Relaxed structures: amorphous Zr93Ti7 oxide

A learned potential made each cell by melting and quenching, and DFT then relaxed it at 0 K.

A cell of the glass, with its volume free (O68Ti3Zr31), relaxed in r2SCAN+rVV10:
102
Lattice="10.7457 0 0 0 10.7457 0 0 0 10.7457" pbc="T T T"
Zr 0.627 5.95 0.02
O 7.545 1.07 0.187
O 4.321 4.628 0.214
O 0.381 1.161 0.304
O 4.063 0.95 0.54
O 9.545 6.506 0.547
Zr 4.379 6.605 0.548
O 0.754 8.246 0.643
Zr 3.736 9.713 0.896
O 2.424 6.085 1.061
Zr 7.504 2.881 1.151
Zr 7.614 10.012 1.236
O 2.329 2.696 1.267
Zr 7.749 6.256 1.309
Zr 4.334 2.954 1.592
O 9.717 10.01 1.589
Zr 0.296 2.897 1.662
O 3.931 8.032 2.029
O 9.161 2.342 2.11
O 0.466 4.904 2.079
O 5.698 6.332 2.089
O 2.169 10.196 2.133
O 7.431 8.206 2.201
O 5.4 10.075 2.371
O 6.109 2.496 2.547
Zr 0.37 8.789 2.557
O 7.901 4.838 2.716
O 7.679 0.343 2.974
O 3.926 4.428 3.009
Zr 2.152 5.523 2.998
Zr 5.605 8.066 3.197
O 0.526 1.635 3.428
O 3.913 1.726 3.398
O 1.722 7.38 3.616
O 9.643 7.939 3.559
Zr 2.225 0.556 3.842
Zr 5.869 0.801 3.897
Zr 9.189 1.332 4.045
O 1.774 3.964 4.283
O 9.72 3.638 4.47
O 1.051 9.719 4.491
O 6.836 6.868 4.71
Zr 8.144 5.038 4.781
O 7.451 1.96 4.919
Zr 3.788 3.472 4.941
O 4.404 7.827 4.869
O 6.338 9.666 4.945
Zr 8.391 8.418 5.004
O 9.238 10.299 4.99
O 3.589 10.24 5.2
Ti 0.486 3.103 5.34
Zr 2.313 8.338 5.332
O 5.774 4.432 5.425
O 2.207 1.888 5.484
O 3.323 5.606 5.529
O 4.986 1.738 5.736
O 9.212 6.512 5.711
O 10.331 1.578 5.977
Zr 5.169 6.302 6.14
Ti 4.973 9.344 6.359
O 1.168 7.124 6.549
O 8.121 4.177 6.611
Zr 6.646 2.662 6.651
O 0.781 4.118 6.853
O 9.07 8.81 6.932
Zr 10.41 10.496 6.942
O 3.582 3.435 7.005
Zr 3.157 1.157 7.122
O 3.538 8.104 7.067
O 1.752 10.134 7.121
O 6.117 8.077 7.198
Zr 2.355 5.439 7.46
Zr 10.08 7.109 7.533
O 4.575 10.422 7.765
O 6.831 1.187 7.971
O 4.4 5.722 8.002
O 6.344 3.895 8.331
O 1.446 1.825 8.37
O 8.168 6.67 8.402
O 9.382 2.975 8.637
O 9.873 0.236 8.698
Ti 0.351 3.401 8.671
Zr 8.247 4.634 8.726
O 10.373 5.416 8.746
O 0.221 8.62 8.691
Zr 2.341 8.622 8.69
O 4.001 1.85 8.938
Zr 4.448 3.898 9.072
O 2.322 4.188 9.109
O 1.906 6.695 9.095
Zr 7.024 8.214 9.119
Zr 5.848 0.911 9.653
O 2.157 10.235 10.023
O 3.816 8.26 10.151
O 8.502 9.1 10.198
Zr 2.204 1.497 10.293
Zr 10.462 9.955 10.34
O 6.366 6.903 10.411
O 5.988 9.744 10.395
O 0.275 3.794 10.546
O 5.702 2.744 10.653
O 7.784 4.516 10.738

A cell of the glass, with its volume free (O68Ti3Zr31), relaxed in r2SCAN+rVV10:
102
Lattice="10.7304 0 0 0 10.7304 0 0 0 10.7304" pbc="T T T"
O 1.936 7.529 0.056
O 4.961 0.419 0.227
O 3.075 5.165 0.173
Zr 3.242 1.718 0.444
O 4.71 3.102 0.496
Zr 6.73 3.272 0.551
Zr 3.88 7.044 0.55
Zr 8.641 9.46 0.747
O 7.25 5.273 0.854
Zr 9.36 5.512 0.898
Zr 9.828 1.874 0.983
O 8.549 7.446 1.024
Zr 1.609 9.331 1.029
O 7.774 1.79 1.543
O 5.749 7.168 1.459
O 0.591 0.383 1.626
Zr 1.617 4.979 1.626
O 3.615 8.879 1.608
O 10.458 3.772 1.73
O 2.372 3.068 1.851
O 6.921 10.069 2.03
O 0.058 6.45 2.172
O 2.922 6.34 2.425
Zr 4.952 10.24 2.352
O 3.443 0.895 2.484
O 6.181 3.887 2.557
O 9.239 9.762 2.736
Zr 6.625 5.944 2.929
O 9.676 1.6 3.041
O 8.685 5.256 2.973
O 1.434 8.991 3.092
Zr 7.861 0.601 3.458
Zr 0.199 10.567 3.641
Zr 9.814 3.621 3.689
O 5.854 1.188 3.768
Zr 2.806 2.357 3.791
O 1.1 4.362 3.84
Zr 9.765 7.173 3.874
O 7.603 7.391 4.031
Zr 2.99 7.63 4.019
O 4.68 9.246 4.15
O 1.016 1.706 4.218
Ti 6.149 3.118 4.185
O 5.006 6.709 4.163
O 8.019 2.758 4.368
O 4.31 3.552 4.442
O 0.962 7.104 4.883
O 6.516 4.81 4.962
O 9.869 8.855 5.108
O 7.069 10.025 5.124
O 2.892 5.758 5.345
Zr 6.094 8.088 5.34
O 9.227 0.717 5.431
O 9.69 5.745 5.364
O 1.186 10.432 5.469
O 3.649 1.303 5.635
O 10.16 3.26 5.667
Zr 1.048 5.003 5.769
Zr 4.664 5.076 5.86
O 2.931 8.339 5.961
Zr 5.424 0.464 6.062
O 6.553 2.19 6.196
Zr 0.465 1.463 6.277
O 1.893 3.119 6.348
Ti 8.368 2.626 6.398
Zr 0.918 8.68 6.387
Zr 8.544 9.834 6.663
O 5.284 6.755 6.814
O 7.778 7.855 6.764
O 5.201 9.321 7.014
Zr 8.872 6.203 7.265
O 4.271 3.796 7.383
O 8.385 4.134 7.435
Ti 3.194 2.12 7.487
O 10.426 7.431 7.618
O 10.363 10.122 7.576
O 7.202 0.008 7.822
O 9.655 1.953 7.752
O 0.19 5.032 7.795
Zr 3.792 7.901 7.793
O 1.679 1.03 7.856
O 4.632 0.95 7.996
O 2.791 6.106 8.292
O 1.853 8.566 8.275
Zr 10.013 3.596 8.949
Zr 1.072 6.723 9.064
Zr 5.626 10.276 9.189
Zr 0.358 0.145 9.345
O 3.018 2.677 9.326
O 8.54 6.154 9.336
O 6.277 3.736 9.4
Zr 4.372 4.284 9.422
O 4.435 8.692 9.572
O 5.142 6.255 9.738
O 0.36 2.183 10.023
O 7.149 9.006 10.09
Zr 6.931 6.966 10.336
O 2.192 0.007 10.381
O 9.21 0.417 10.389
O 0.316 5.248 10.437
O 8.82 3.514 10.551
O 10.623 9.122 10.567
